Relaxed structures from a DFT study of interstitial N next to interstitial O in SiC (P63mc); 4H polytype

They can include metastable forms, forms that only their symmetry keeps from distorting, and reference structures, such as a clean host or a free molecule. Many lattices were held, and may come from another functional. Learned potentials proposed many of the starting structures, and made any amorphous part.

A supercell with the defect (48 C, 1 N, 1 O and 48 Si atoms, charge +1), relaxed in r2SCAN:
98
Lattice="9.2337 5.3311 0 -9.2337 5.3311 0 0 5.3311 10.0772" pbc="T T T"
Si 0.016 0.043 0.035
Si 1.55 2.674 0.027
Si -3.097 5.381 0.027
Si 0.019 5.38 0.027
Si 6.139 5.375 0.037
Si 4.607 8.006 0.027
Si -1.539 2.8 0.196
C 1.548 2.649 1.904
C -6.163 5.336 1.875
C -3.089 5.34 1.893
C 0.012 5.34 1.894
C 3.085 5.336 1.876
C 6.152 5.339 1.917
C -4.634 8.018 1.858
C -1.539 8.007 1.88
C 1.556 8.018 1.859
C 4.609 7.98 1.903
C 0.004 10.671 1.917
C -1.539 2.714 2.019
Si -3.118 7.11 2.449
Si 0.042 7.11 2.45
Si -4.639 4.429 2.491
Si 1.562 4.429 2.492
Si 4.615 4.447 2.524
Si -1.538 4.485 2.546
Si -6.146 7.103 2.52
Si 3.071 7.103 2.52
Si -1.538 9.79 2.51
Si 1.543 9.778 2.524
Si 0.01 1.783 2.559
Si 6.148 7.114 2.558
C -3.128 7.067 4.305
C 0.053 7.066 4.305
C -1.538 4.442 4.417
C 1.583 4.392 4.366
C -6.135 7.086 4.418
C 3.06 7.086 4.417
C 6.153 7.084 4.442
C -1.537 9.741 4.432
C 4.575 9.724 4.364
C -4.614 9.761 4.418
C 1.539 9.761 4.42
C 0.006 12.414 4.443
Si -1.538 7.917 4.675
Si -3.144 5.273 4.921
Si 0.067 5.273 4.923
Si 3.08 5.313 5.036
Si -7.674 7.966 5.036
Si -4.601 7.991 5.031
Si 1.525 7.99 5.031
Si 4.597 7.967 5.035
Si 7.696 7.978 5.044
Si 3.078 10.644 5.037
Si -3.087 10.637 5.063
Si 0.011 10.637 5.063
O -1.538 7.422 6.279
C 0.092 5.188 6.793
C 6.062 10.519 6.792
C -4.569 7.986 6.934
C 1.491 7.984 6.933
C 4.579 7.966 6.92
C -6.168 10.647 6.923
C 3.089 10.647 6.924
C -1.539 13.303 6.929
C 1.576 13.298 6.921
Si -1.539 5.867 7.032
C -3.092 10.68 6.951
C 0.014 10.679 6.951
Si 1.512 6.203 7.548
C -1.54 8.134 7.543
Si 6.123 8.82 7.536
Si 4.643 11.534 7.549
Si 0.03 14.152 7.537
Si -6.144 8.874 7.553
Si 3.063 8.874 7.552
Si -1.54 11.549 7.577
Si -4.647 11.553 7.559
Si 1.567 11.553 7.559
Si -3.171 8.985 7.707
Si 0.094 8.984 7.708
N -1.549 6.864 8.326
C 1.528 6.239 9.438
C -6.144 8.905 9.443
C 3.065 8.905 9.442
C 6.158 8.929 9.433
C 4.627 11.569 9.44
C -0.003 14.26 9.434
C -4.629 11.585 9.451
C -1.539 11.573 9.469
C 1.548 11.585 9.452
C -3.111 8.945 9.571
C 0.032 8.943 9.572
C -1.542 6.393 9.685
Si 4.605 8.033 10.055
Si -6.162 10.68 10.063
Si 3.083 10.68 10.064
Si -1.539 13.361 10.057
Si 1.551 13.364 10.056

A supercell with the defect (48 C, 1 N, 1 O and 48 Si atoms, charge +1), relaxed in HSE06:
98
Lattice="9.2337 5.3311 0 -9.2337 5.3311 0 0 5.3311 10.0772" pbc="T T T"
Si 0.014 0.045 0.035
Si 1.55 2.674 0.027
Si -3.097 5.381 0.027
Si 0.019 5.381 0.027
Si 6.141 5.377 0.035
Si 4.606 8.005 0.027
Si -1.539 2.801 0.195
C 1.548 2.649 1.904
C -6.163 5.336 1.875
C -3.089 5.34 1.895
C 0.012 5.34 1.895
C 3.085 5.336 1.875
C 6.153 5.34 1.916
C -4.634 8.018 1.858
C -1.539 8.007 1.882
C 1.556 8.018 1.859
C 4.609 7.98 1.903
C 0.004 10.672 1.917
C -1.539 2.714 2.02
Si -3.118 7.111 2.449
Si 0.042 7.11 2.45
Si -4.639 4.429 2.49
Si 1.563 4.429 2.491
Si 4.615 4.447 2.524
Si -1.538 4.486 2.547
Si -6.146 7.103 2.52
Si 3.07 7.103 2.52
Si -1.538 9.79 2.511
Si 1.543 9.778 2.524
Si 0.01 1.783 2.559
Si 6.148 7.114 2.558
C -3.128 7.067 4.307
C 0.053 7.066 4.307
C -1.538 4.443 4.419
C 1.584 4.391 4.364
C -6.135 7.086 4.418
C 3.06 7.086 4.417
C 6.153 7.084 4.443
C -1.537 9.742 4.432
C 4.574 9.723 4.363
C -4.613 9.761 4.418
C 1.538 9.761 4.42
C 0.006 12.414 4.443
Si -1.538 7.915 4.676
Si -3.145 5.274 4.92
Si 0.068 5.273 4.921
Si 3.08 5.313 5.035
Si -7.674 7.966 5.036
Si -4.602 7.991 5.032
Si 1.526 7.991 5.031
Si 4.597 7.966 5.035
Si 7.696 7.979 5.044
Si 3.077 10.644 5.036
Si -3.087 10.638 5.063
Si 0.011 10.637 5.063
O -1.539 7.424 6.284
C 0.094 5.187 6.792
C 6.06 10.519 6.792
C -4.57 7.986 6.934
C 1.492 7.985 6.933
C 4.579 7.965 6.92
C -6.168 10.647 6.923
C 3.089 10.647 6.924
C -1.539 13.304 6.929
C 1.576 13.297 6.921
Si -1.539 5.865 7.031
C -3.092 10.679 6.952
C 0.014 10.678 6.952
Si 1.512 6.203 7.548
C -1.54 8.123 7.54
Si 6.123 8.819 7.536
Si 4.642 11.534 7.549
Si 0.031 14.15 7.537
Si -6.143 8.874 7.553
Si 3.063 8.874 7.552
Si -1.54 11.55 7.577
Si -4.646 11.552 7.559
Si 1.567 11.552 7.56
Si -3.169 8.983 7.709
Si 0.091 8.983 7.709
N -1.542 6.866 8.324
C 1.528 6.239 9.438
C -6.144 8.906 9.443
C 3.065 8.906 9.442
C 6.158 8.93 9.434
C 4.626 11.57 9.44
C -0.003 14.261 9.435
C -4.628 11.586 9.452
C -1.539 11.573 9.469
C 1.548 11.585 9.452
C -3.111 8.945 9.572
C 0.032 8.943 9.573
C -1.542 6.396 9.678
Si 4.606 8.034 10.055
Si -6.162 10.681 10.063
Si 3.083 10.681 10.064
Si -1.539 13.361 10.057
Si 1.55 13.365 10.056

A supercell with the defect (48 C, 1 N, 1 O and 48 Si atoms, charge +1), relaxed in PBEsol:
98
Lattice="9.2337 5.3311 0 -9.2337 5.3311 0 0 5.3311 10.0772" pbc="T T T"
Si 0.014 0.041 0.044
Si 1.546 2.671 0.025
Si -3.099 5.381 0.027
Si 0.016 5.383 0.027
Si 6.141 5.378 0.023
Si 4.601 8.006 0.03
Si -1.54 2.806 0.198
C 1.546 2.647 1.902
C -6.163 5.337 1.876
C -3.091 5.339 1.895
C 0.01 5.339 1.896
C 3.085 5.337 1.873
C 6.155 5.343 1.908
C -4.637 8.02 1.857
C -1.54 8.007 1.884
C 1.557 8.02 1.858
C 4.607 7.98 1.906
C 0.006 10.67 1.923
C -1.541 2.714 2.026
Si -3.121 7.112 2.447
Si 0.043 7.111 2.447
Si -4.639 4.43 2.493
Si 1.564 4.428 2.486
Si 4.615 4.45 2.521
Si -1.54 4.489 2.549
Si -6.147 7.104 2.521
Si 3.068 7.103 2.522
Si -1.539 9.793 2.511
Si 1.545 9.778 2.528
Si 0.009 1.783 2.56
Si 6.146 7.114 2.559
C -3.133 7.07 4.307
C 0.056 7.064 4.305
C -1.541 4.445 4.424
C 1.59 4.388 4.358
C -6.135 7.085 4.419
C 3.058 7.087 4.417
C 6.152 7.083 4.444
C -1.538 9.747 4.432
C 4.575 9.724 4.368
C -4.613 9.763 4.416
C 1.538 9.761 4.422
C 0.005 12.417 4.444
Si -1.537 7.92 4.663
Si -3.146 5.281 4.927
Si 0.073 5.27 4.913
Si 3.079 5.314 5.036
Si -7.674 7.966 5.036
Si -4.604 7.993 5.032
Si 1.523 7.99 5.034
Si 4.597 7.966 5.036
Si 7.694 7.981 5.045
Si 3.077 10.644 5.038
Si -3.087 10.638 5.064
Si 0.01 10.64 5.063
O -1.534 7.42 6.28
C 0.112 5.165 6.778
C 6.058 10.532 6.809
C -4.579 7.986 6.933
C 1.482 7.984 6.932
C 4.576 7.965 6.92
C -6.172 10.649 6.923
C 3.087 10.643 6.925
C 0.013 10.686 6.95
C -1.545 13.304 6.931
C 1.578 13.293 6.921
Si -1.519 5.847 7.025
C -3.092 10.674 6.952
C -1.546 8.119 7.542
Si 6.119 8.82 7.541
Si 0.032 14.14 7.537
Si 1.502 6.202 7.55
Si -6.148 8.877 7.553
Si 3.056 8.87 7.551
Si -4.649 11.55 7.559
Si -1.543 11.549 7.578
Si 4.63 11.538 7.551
Si 1.567 11.551 7.56
Si -3.179 8.977 7.709
Si 0.086 8.99 7.705
N -1.402 6.866 8.324
C 1.524 6.236 9.439
C -6.145 8.907 9.443
C 3.06 8.906 9.441
C 6.154 8.93 9.435
C 4.62 11.573 9.439
C -0.006 14.261 9.435
C -4.631 11.586 9.451
C -1.543 11.573 9.47
C 1.545 11.587 9.452
C -3.114 8.942 9.574
C 0.028 8.946 9.572
C -1.536 6.396 9.671
Si 4.602 8.035 10.053
Si -6.165 10.681 10.064
Si 3.08 10.681 10.062
Si -1.541 13.362 10.057
Si 1.548 13.366 10.055

A supercell with the defect (48 C, 1 N, 1 O and 48 Si atoms, charge +1), relaxed in RPBE:
98
Lattice="9.2337 5.3311 0 -9.2337 5.3311 0 0 5.3311 10.0772" pbc="T T T"
Si 0.016 0.043 0.037
Si 1.551 2.672 0.027
Si -3.097 5.383 0.027
Si 0.019 5.383 0.027
Si 6.139 5.375 0.038
Si 4.605 8.004 0.028
Si -1.54 2.805 0.2
C 1.548 2.647 1.905
C -6.163 5.337 1.874
C -3.089 5.339 1.895
C 0.012 5.339 1.895
C 3.085 5.337 1.874
C 6.151 5.339 1.918
C -4.636 8.02 1.856
C -1.539 8.007 1.884
C 1.559 8.02 1.857
C 4.609 7.978 1.904
C 0.006 10.672 1.919
C -1.539 2.714 2.028
Si -3.121 7.112 2.445
Si 0.045 7.111 2.446
Si -4.64 4.429 2.489
Si 1.563 4.429 2.49
Si 4.614 4.447 2.525
Si -1.538 4.489 2.549
Si -6.145 7.103 2.522
Si 3.069 7.103 2.521
Si -1.538 9.793 2.512
Si 1.545 9.779 2.526
Si 0.011 1.783 2.561
Si 6.147 7.114 2.56
C -3.133 7.068 4.304
C 0.059 7.066 4.303
C -1.538 4.445 4.424
C 1.588 4.389 4.362
C -6.134 7.085 4.419
C 3.059 7.086 4.417
C 6.153 7.084 4.444
C -1.537 9.748 4.431
C 4.571 9.721 4.361
C -4.613 9.762 4.418
C 1.539 9.762 4.42
C 0.006 12.415 4.445
Si -1.538 7.92 4.656
Si -3.148 5.275 4.918
Si 0.071 5.274 4.919
Si 3.08 5.313 5.036
Si -7.673 7.965 5.036
Si -4.602 7.992 5.033
Si 1.526 7.991 5.032
Si 4.597 7.966 5.036
Si 7.696 7.981 5.045
Si 3.077 10.644 5.037
Si -3.086 10.639 5.063
Si 0.011 10.638 5.063
O -1.538 7.425 6.274
C 0.105 5.182 6.791
C 6.049 10.514 6.791
C -4.57 7.985 6.933
C 1.491 7.983 6.932
C 4.576 7.964 6.92
C -6.168 10.646 6.923
C 3.089 10.646 6.924
C -1.539 13.304 6.931
C 1.578 13.296 6.922
Si -1.538 5.85 7.021
C -3.091 10.681 6.951
C 0.013 10.68 6.951
Si 1.514 6.202 7.549
C -1.541 8.13 7.546
Si 6.121 8.816 7.538
Si 0.032 14.147 7.539
Si -6.142 8.874 7.552
Si 3.061 8.873 7.552
Si -1.54 11.549 7.578
Si 4.64 11.535 7.55
Si -4.647 11.551 7.559
Si 1.568 11.551 7.56
Si -3.175 8.986 7.709
Si 0.097 8.985 7.709
N -1.543 6.859 8.326
C 1.528 6.239 9.437
C -6.142 8.906 9.442
C 3.063 8.906 9.441
C 6.158 8.931 9.434
C 4.626 11.57 9.439
C -0.004 14.262 9.435
C -4.629 11.587 9.451
C -1.54 11.574 9.47
C 1.548 11.586 9.452
C -3.112 8.945 9.574
C 0.032 8.943 9.575
C -1.543 6.392 9.686
Si 4.605 8.035 10.053
Si -6.162 10.681 10.062
Si 3.083 10.681 10.063
Si -1.539 13.362 10.057
Si 1.55 13.366 10.054
